Relaxed surfaces of CuNi5Ge3 (P63/mcm)

Miller indices refer to the conventional cell with roughly a = 6.9 Å, c = 5.1 Å. A slab's termination, or an adsorbate's site, needn't be the most stable one. Unless it was free, the lattice is the bulk crystal's, which may come from another functional.

A (10-10) slab (4 Cu, 12 Ge and 20 Ni atoms), relaxed in r2SCAN:
36
Lattice="5.0318 0 0 0 6.947 0 0 0 24.4599" pbc="T T F"
Ge 3.774 1.448 6.997
Ge 1.258 5.499 6.997
Ni 1.258 0.943 7.103
Ni 3.774 6.004 7.103
Ni 0 3.474 7.444
Ni 2.516 3.474 7.444
Cu 0 0 9.062
Cu 2.516 0 9.062
Ge 1.258 2.357 9.086
Ge 3.774 4.59 9.086
Ni 3.774 2.209 9.376
Ni 1.258 4.738 9.376
Ni 1.258 1.065 10.996
Ni 3.774 5.882 10.996
Ni 0 3.474 11.325
Ni 2.516 3.474 11.325
Ge 3.774 1.248 11.432
Ge 1.258 5.699 11.432
Ge 1.258 2.226 13.028
Ge 3.774 4.721 13.028
Ni 0 0 13.135
Ni 2.516 0 13.135
Ni 3.774 2.409 13.464
Ni 1.258 4.538 13.464
Ni 1.258 1.265 15.084
Ni 3.774 5.682 15.084
Ge 3.774 1.117 15.374
Cu 0 3.474 15.398
Cu 2.516 3.474 15.398
Ge 1.258 5.83 15.374
Ni 0 0 17.016
Ni 2.516 0 17.016
Ni 3.774 2.53 17.357
Ni 1.258 4.417 17.357
Ge 1.258 2.026 17.463
Ge 3.774 4.921 17.463

A (0001) slab (12 Cu, 36 Ge and 60 Ni atoms), relaxed in r2SCAN with the first 42 atoms held:
108
Lattice="6.947 0 0 0 12.0326 0 0 0 29.2355" pbc="T T F"
Cu 0 0 12.102
Ni 3.474 2.005 12.102
Ni 0 4.011 12.102
Cu 3.474 6.016 12.102
Ni 0 8.022 12.102
Ni 3.474 10.027 12.102
Ge 2.485 0 13.36
Ni 4.792 0 13.36
Ni 1.078 1.866 13.36
Ge 5.705 2.152 13.36
Ge 2.231 3.864 13.36
Ni 4.551 4.15 13.36
Ni 1.318 6.016 13.36
Ge 5.958 6.016 13.36
Ni 4.551 7.883 13.36
Ge 2.231 8.168 13.36
Ge 5.705 9.881 13.36
Ni 1.078 10.166 13.36
Cu 0 0 14.618
Ni 3.474 2.005 14.618
Ni 0 4.011 14.618
Cu 3.474 6.016 14.618
Ni 0 8.022 14.618
Ni 3.474 10.027 14.618
Ni 2.155 0 15.876
Ge 4.462 0 15.876
Ni 5.869 1.866 15.876
Ge 1.242 2.152 15.876
Ge 4.716 3.864 15.876
Ni 2.396 4.15 15.876
Ge 0.989 6.016 15.876
Ni 5.629 6.016 15.876
Ni 2.396 7.883 15.876
Ge 4.716 8.168 15.876
Ge 1.242 9.881 15.876
Ni 5.869 10.166 15.876
Cu 0 0 17.134
Ni 3.474 2.005 17.134
Ni 0 4.011 17.134
Cu 3.474 6.016 17.134
Ni 0 8.022 17.134
Ni 3.474 10.027 17.134
Cu 6.805 0 7.29
Ni 0.009 3.949 7.381
Ge 5.815 6.016 7.435
Ni 0.009 8.084 7.381
Ge 2.327 0 7.582
Ge 5.645 2.088 8.087
Ge 5.645 9.945 8.087
Ge 2.246 3.934 8.234
Ge 2.246 8.099 8.234
Ni 4.512 0 8.431
Ni 4.626 4.195 8.421
Ni 4.626 7.838 8.421
Ni 1.097 1.86 8.474
Ni 1.018 6.016 8.527
Ni 1.097 10.173 8.474
Ni 3.539 2.183 9.518
Cu 3.296 6.016 9.485
Ni 3.539 9.85 9.518
Cu 6.749 0 9.666
Ni 0.08 3.877 9.708
Ni 0.08 8.155 9.708
Ni 2.256 0 9.935
Ni 5.717 6.016 9.91
Ge 4.405 0 10.825
Ge 1.284 2.008 10.835
Ge 4.745 4.017 10.808
Ge 4.745 8.016 10.808
Ge 1.284 10.025 10.835
Ni 5.813 1.924 10.908
Ni 2.378 4.116 10.898
Ge 0.912 6.016 10.883
Ni 2.378 7.916 10.898
Ni 5.813 10.109 10.908
Ni 1.095 1.9 18.337
Ni 4.608 4.092 18.328
Ni 4.608 7.94 18.328
Ni 1.095 10.133 18.337
Ge 2.561 0 18.353
Ge 5.675 1.999 18.428
Ge 2.19 4.009 18.401
Ge 6.016 6.016 18.411
Ge 2.19 8.024 18.401
Ge 5.675 10.033 18.428
Ni 4.703 0 19.325
Ni 1.218 6.016 19.301
Ni 3.394 2.139 19.528
Ni 3.394 9.894 19.528
Cu 3.672 6.016 19.57
Ni 6.882 3.834 19.718
Ni 6.882 8.199 19.718
Cu 0.178 0 19.751
Ni 2.455 0 20.708
Ni 5.794 1.821 20.814
Ni 2.377 4.156 20.762
Ni 5.908 6.016 20.805
Ni 2.377 7.876 20.762
Ni 5.794 10.211 20.814
Ge 1.227 2.083 21.002
Ge 1.227 9.95 21.002
Ge 4.776 3.929 21.149
Ge 4.776 8.104 21.149
Ge 1.146 6.016 21.653
Ge 4.606 0 21.8
Ni 3.464 2.068 21.854
Cu 3.616 6.016 21.946
Ni 3.464 9.965 21.854

A (11-22) slab (10 Cu, 30 Ge and 50 Ni atoms), relaxed in r2SCAN with the first 28 atoms held:
90
Lattice="8.5779 0 0 0 12.0326 0 0 0 23.1678" pbc="T T F"
Ge 0.268 2.152 9.836
Ge 0.268 9.881 9.836
Ni 4.424 4.15 9.933
Ni 4.424 7.883 9.933
Ge 0.063 6.016 9.985
Ge 2.75 0 11.145
Ni 6.967 1.866 11.197
Ni 6.967 10.166 11.197
Ge 2.545 3.864 11.294
Ni 6.772 6.016 11.338
Ge 2.545 8.168 11.294
Cu 0 0 11.584
Ni 4.289 2.005 11.584
Ni 0 4.011 11.584
Cu 4.289 6.016 11.584
Ni 0 8.022 11.584
Ni 4.289 10.027 11.584
Ni 1.806 6.016 11.829
Ge 6.033 3.864 11.874
Ge 6.033 8.168 11.874
Ge 5.828 0 12.023
Ni 1.611 1.866 11.971
Ni 1.611 10.166 11.971
Ni 4.154 4.15 13.235
Ge 8.515 6.016 13.183
Ni 4.154 7.883 13.235
Ge 8.31 2.152 13.331
Ge 8.31 9.881 13.331
Ge 2.429 0 7.133
Ge 8.285 0 7.213
Ge 8.06 3.879 7.165
Ge 8.06 8.153 7.165
Cu 1.429 6.016 7.339
Ni 3.871 1.768 7.37
Ni 3.871 10.264 7.37
Cu 5.688 0 7.515
Ge 3.03 3.874 7.535
Ni 3.909 6.016 7.508
Ge 3.03 8.158 7.535
Ni 1.155 2.049 7.552
Ni 1.155 9.984 7.552
Ni 5.538 3.929 7.707
Ni 5.538 8.104 7.707
Ni 7.609 6.016 7.844
Ni 7.235 1.93 8.043
Ni 7.235 10.103 8.043
Ni 1.144 4.183 9.001
Ge 5.624 6.016 9.019
Ni 1.144 7.85 9.001
Ni 3.869 0 9.149
Ge 5.254 2.023 9.244
Ge 5.254 10.01 9.244
Ni 1.217 0 9.283
Cu 7.101 0 9.595
Ni 2.686 2.189 9.599
Ni 7.103 4.066 9.601
Cu 2.738 6.016 9.581
Ni 7.103 7.966 9.601
Ni 2.686 9.844 9.599
Cu 1.477 0 13.573
Ni 5.892 2.189 13.568
Ni 1.475 4.066 13.567
Cu 5.84 6.016 13.586
Ni 1.475 7.966 13.567
Ni 5.892 9.844 13.568
Ni 7.361 0 13.885
Ge 3.323 2.023 13.923
Ge 3.323 10.01 13.923
Ni 4.709 0 14.019
Ge 2.954 6.016 14.149
Ni 7.434 4.183 14.167
Ni 7.434 7.85 14.167
Ni 1.342 1.93 15.125
Ni 1.342 10.103 15.125
Ni 0.969 6.016 15.324
Ni 3.04 3.929 15.461
Ni 3.04 8.104 15.461
Ni 7.422 2.049 15.615
Ge 5.548 3.874 15.633
Ge 5.548 8.158 15.633
Ni 7.422 9.984 15.615
Cu 2.889 0 15.653
Ni 4.668 6.016 15.659
Ni 4.707 1.768 15.798
Cu 7.149 6.016 15.829
Ni 4.707 10.264 15.798
Ge 0.292 0 15.955
Ge 6.149 0 16.035
Ge 0.517 3.879 16.003
Ge 0.517 8.153 16.003

A (10-12) slab (10 Cu, 30 Ge and 50 Ni atoms), relaxed in r2SCAN with the first 32 atoms held:
90
Lattice="6.947 0 0 0 13.0423 0 0 0 25.7457" pbc="T T F"
Ni 0 4.671 10.939
Ni 3.474 11.192 10.939
Ni 2.155 0.485 11.325
Ge 4.462 0.485 11.325
Ni 1.318 7.006 11.325
Ge 5.958 7.006 11.325
Ni 3.474 2.821 11.712
Ni 0 9.342 11.712
Ni 4.551 5.285 12.045
Ni 5.869 11.806 12.045
Ge 2.231 5.021 12.156
Ge 1.242 11.542 12.156
Cu 0 0.971 12.486
Cu 3.474 7.492 12.486
Ge 5.705 3.441 12.816
Ge 4.716 9.962 12.816
Ni 1.078 3.178 12.926
Ni 2.396 9.699 12.926
Ni 0 5.642 13.26
Ni 3.474 12.163 13.26
Ge 2.485 1.456 13.647
Ni 4.792 1.456 13.647
Ge 0.989 7.977 13.647
Ni 5.629 7.977 13.647
Ni 3.474 3.791 14.033
Ni 0 10.313 14.033
Ni 2.396 6.255 14.367
Ni 1.078 12.776 14.367
Ge 4.716 5.992 14.477
Ge 5.705 12.513 14.477
Cu 0 1.941 14.807
Cu 3.474 8.462 14.807
Ni 3.603 1.164 7.324
Ge 2.369 3.192 7.537
Ge 1.134 9.72 7.611
Ni 4.674 3.519 7.796
Cu 3.358 5.624 7.85
Ni 5.795 9.988 7.768
Cu 0.022 12.16 7.847
Ge 5.855 1.475 7.924
Ge 4.646 7.982 8.124
Ni 1.204 1.303 8.38
Ni 2.317 7.862 8.434
Ge 2.506 12.401 8.424
Ni 0.19 3.643 8.605
Ni 3.351 10.152 8.635
Ge 0.952 6.002 8.758
Ni 5.609 5.926 8.901
Ni 4.744 12.597 8.985
Ni 6.848 8.196 9.352
Ni 3.49 1.839 9.538
Ni 2.386 4.376 9.786
Ni 1.104 10.959 9.783
Ge 5.675 10.642 9.917
Ge 4.737 4.072 9.969
Cu 6.921 0.034 10.157
Cu 3.519 6.541 10.165
Ni 5.886 2.184 10.537
Ge 1.266 2.465 10.489
Ge 2.18 9.017 10.499
Ni 4.548 8.735 10.595
Ge 2.289 10.944 15.081
Ge 1.059 4.436 15.153
Ni 3.452 0.143 15.527
Ni 0.069 6.733 15.506
Ni 4.568 10.874 15.691
Ni 2.188 2.465 15.829
Ge 4.576 2.568 15.92
Ge 5.854 8.935 15.93
Ni 1.282 8.997 15.879
Ni 5.793 4.648 16.079
Ni 3.254 4.804 16.231
Ni 0.081 11.449 16.362
Ni 5.818 0.692 16.592
Ni 4.595 7.047 16.65
Ge 1.233 0.495 16.92
Ge 2.208 7.055 16.999
Cu 0.133 2.787 17.259
Cu 3.381 9.248 17.271
Ni 2.466 11.561 17.348
Ni 0.953 5.14 17.486
Ni 3.403 1.277 17.673
Ni 0.002 7.75 17.727
Ge 4.644 12.192 17.837
Ni 5.608 10.078 17.928
Ni 4.792 3.523 18.023
Ge 2.471 3.46 18.24
Ge 0.967 9.948 18.157
Ge 5.766 5.711 18.295
Ni 3.434 5.626 18.424
